Relaxed structures: Fm-3m RbBr(100) on I4/mmm Ba2ZrS4(001)

5 cells of RbBr(100) on 5 of Ba2ZrS4(001), with [03-1] along [2-10]; the film is strained by +2.3% and +2.3% in the plane and −0.2% along its normal. The learned potential PET-MAD placed the film on the substrate, for up to three pairs of terminations. DFT then relaxed up to 6 Å on each side of the interface, with the rest of the substrate held and the rest of the film rigid, and the same atoms of each slab alone.

The interface (30 Ba, 30 Br, 30 Rb, 60 S and 15 Zr atoms), relaxed in r2SCAN+rVV10:
165
Lattice="4.9585 9.917 0 -9.917 4.9585 0 0 0 56" pbc="T T F"
S -4.964 4.953 7.45
S -0.006 4.953 7.45
S -4.964 9.911 7.45
S -0.006 9.911 7.45
S 4.952 9.911 7.45
Ba -2.472 2.478 7.885
Ba -7.431 7.436 7.885
Ba -2.472 7.436 7.885
Ba 2.486 7.436 7.885
Ba -2.472 12.395 7.885
S -4.952 2.477 10.024
S 0.006 2.477 10.024
Zr -9.914 4.956 9.988
S -7.437 4.956 10.023
Zr -4.955 4.956 9.988
S -2.478 4.956 10.023
Zr 0.003 4.956 9.988
S -4.952 7.435 10.024
S 0.006 7.435 10.024
S -7.437 9.915 10.023
Zr -4.955 9.915 9.988
S -2.478 9.915 10.023
Zr 0.003 9.915 9.988
S 2.48 9.915 10.023
S -4.952 12.393 10.024
Ba -2.479 2.479 12.26
Ba -7.438 7.438 12.26
Ba -2.479 7.438 12.26
Ba 2.479 7.438 12.26
Ba -2.479 12.396 12.26
S 0 0 12.603
S -4.958 4.958 12.603
S 0 4.958 12.603
S -4.958 9.917 12.603
S 0 9.917 12.603
S -2.479 2.479 15.326
S -7.438 7.438 15.326
S -2.479 7.438 15.326
S 2.479 7.438 15.326
S -2.479 12.396 15.326
Ba 0 0 15.669
Ba -4.958 4.958 15.669
Ba 0 4.958 15.669
Ba -4.958 9.917 15.669
Ba 0 9.917 15.669
S -4.958 2.479 17.905
Zr -2.479 2.479 17.905
S 0 2.479 17.905
S -7.438 4.958 17.905
S -2.479 4.958 17.905
S 2.479 4.958 17.905
Zr -7.438 7.438 17.905
S -4.959 7.438 17.905
Zr -2.479 7.438 17.905
S 0 7.438 17.905
Zr 2.479 7.438 17.905
S -2.479 9.917 17.905
S 2.479 9.917 17.905
S -4.958 12.396 17.905
Zr -2.479 12.396 17.905
Ba 0 0 20.142
Ba -4.958 4.958 20.142
Ba 0 4.958 20.142
Ba -4.958 9.917 20.142
Ba 0 9.917 20.142
S -2.479 2.479 20.485
S -7.438 7.438 20.485
S -2.479 7.438 20.485
S 2.479 7.438 20.485
S -2.479 12.396 20.485
S 0 0 23.208
S -4.958 4.958 23.208
S 0 4.958 23.208
S -4.958 9.917 23.208
S 0 9.917 23.208
Ba -2.479 2.479 23.551
Ba -7.438 7.438 23.551
Ba -2.479 7.438 23.551
Ba 2.479 7.438 23.551
Ba -2.479 12.396 23.551
S 0.001 2.479 25.812
S -7.44 4.962 25.795
Zr -4.959 4.958 25.792
S -2.477 4.954 25.795
Zr 0.001 4.958 25.799
S -4.954 7.439 25.795
S -0.003 7.437 25.786
S -7.437 9.914 25.786
Zr -4.959 9.918 25.799
S -2.479 9.917 25.812
Zr 0 9.915 25.798
S 2.478 9.92 25.785
Zr 4.956 9.916 25.799
S -4.954 12.396 25.785
S -0.004 12.394 25.794
Ba -2.492 2.491 28.016
Ba -7.426 7.429 28.016
Ba -2.491 7.427 28.016
Ba 2.48 7.439 27.981
Ba -2.468 12.41 28.017
S -4.959 4.957 28.34
S 0.017 4.981 28.366
S -4.983 9.933 28.365
S 0.023 9.9 28.366
S 4.939 9.892 28.366
Br -2.478 2.608 31.36
Br -7.446 7.311 31.357
Br -2.613 7.443 31.356
Br 2.474 7.437 31.373
Br -2.358 12.391 31.362
Rb 0.136 4.939 31.49
Rb -4.965 4.957 31.462
Rb -0.023 9.776 31.487
Rb 4.811 9.936 31.487
Rb -4.946 10.055 31.488
Br 1.873 4.045 34.867
Rb -1.594 4.349 34.86
Br -4.978 4.945 34.912
Rb -8.361 5.539 34.866
Rb 2.457 7.426 34.86
Br -0.922 8.009 34.869
Rb -4.387 8.329 34.862
Br 3.044 10.804 34.866
Rb -0.62 11.479 34.863
Br -4.081 11.798 34.866
Rb 1.96 3.951 38.258
Br -1.51 4.447 38.258
Rb -4.981 4.943 38.258
Br -8.452 5.439 38.258
Br 2.456 7.422 38.258
Rb -1.015 7.918 38.258
Br -4.486 8.414 38.258
Rb 2.952 10.893 38.258
Br -0.519 11.389 38.258
Rb -3.99 11.885 38.258
Br 1.96 3.951 41.679
Rb -1.51 4.447 41.679
Br -4.981 4.943 41.679
Rb -8.452 5.439 41.679
Rb 2.456 7.422 41.679
Br -1.015 7.918 41.679
Rb -4.486 8.414 41.679
Br 2.952 10.893 41.679
Rb -0.519 11.389 41.679
Br -3.99 11.885 41.679
Rb 1.972 3.958 45.111
Br -1.516 4.444 45.104
Rb -4.969 4.95 45.111
Br -8.458 5.436 45.104
Br 2.451 7.419 45.104
Rb -1.003 7.925 45.111
Br -4.491 8.411 45.104
Rb 2.964 10.9 45.111
Br -0.525 11.386 45.104
Rb -3.978 11.892 45.111
Br 1.961 3.947 48.517
Rb -1.509 4.445 48.515
Br -4.981 4.939 48.517
Rb -8.451 5.437 48.515
Rb 2.457 7.42 48.515
Br -1.014 7.914 48.517
Rb -4.484 8.412 48.515
Br 2.952 10.889 48.517
Rb -0.518 11.387 48.515
Br -3.99 11.881 48.517

The strained slab of Fm-3m RbBr(100) alone (30 Br and 30 Rb atoms), relaxed in r2SCAN+rVV10:
60
Lattice="4.9585 9.917 0 -9.917 4.9585 0 0 0 30.24" pbc="T T F"
Rb 1.96 3.948 6.571
Br -1.511 4.445 6.571
Rb -4.981 4.94 6.571
Br -8.453 5.437 6.571
Br 2.456 7.42 6.571
Rb -1.015 7.915 6.571
Br -4.486 8.412 6.571
Rb 2.952 10.89 6.571
Br -0.519 11.387 6.571
Rb -3.99 11.882 6.571
Br 1.96 3.949 9.986
Rb -1.51 4.444 9.983
Br -4.982 4.94 9.986
Rb -8.452 5.436 9.983
Rb 2.457 7.419 9.983
Br -1.015 7.915 9.986
Rb -4.485 8.411 9.983
Br 2.952 10.89 9.986
Rb -0.518 11.386 9.983
Br -3.99 11.882 9.986
Rb 1.96 3.948 13.411
Br -1.511 4.444 13.411
Rb -4.982 4.94 13.411
Br -8.453 5.436 13.411
Br 2.456 7.419 13.411
Rb -1.015 7.915 13.411
Br -4.486 8.411 13.411
Rb 2.951 10.89 13.411
Br -0.519 11.386 13.411
Rb -3.99 11.882 13.411
Br 1.96 3.948 16.831
Rb -1.511 4.444 16.831
Br -4.982 4.94 16.831
Rb -8.453 5.436 16.831
Rb 2.456 7.419 16.831
Br -1.015 7.915 16.831
Rb -4.486 8.411 16.831
Br 2.951 10.89 16.831
Rb -0.519 11.386 16.831
Br -3.99 11.882 16.831
Rb 1.972 3.956 20.263
Br -1.517 4.442 20.256
Rb -4.97 4.948 20.263
Br -8.459 5.433 20.256
Br 2.45 7.417 20.256
Rb -1.003 7.923 20.263
Br -4.492 8.409 20.256
Rb 2.964 10.898 20.263
Br -0.525 11.384 20.256
Rb -3.978 11.889 20.263
Br 1.96 3.945 23.669
Rb -1.51 4.443 23.667
Br -4.982 4.937 23.669
Rb -8.452 5.434 23.667
Rb 2.457 7.418 23.667
Br -1.015 7.912 23.669
Rb -4.485 8.409 23.667
Br 2.952 10.887 23.669
Rb -0.518 11.384 23.667
Br -3.99 11.879 23.669
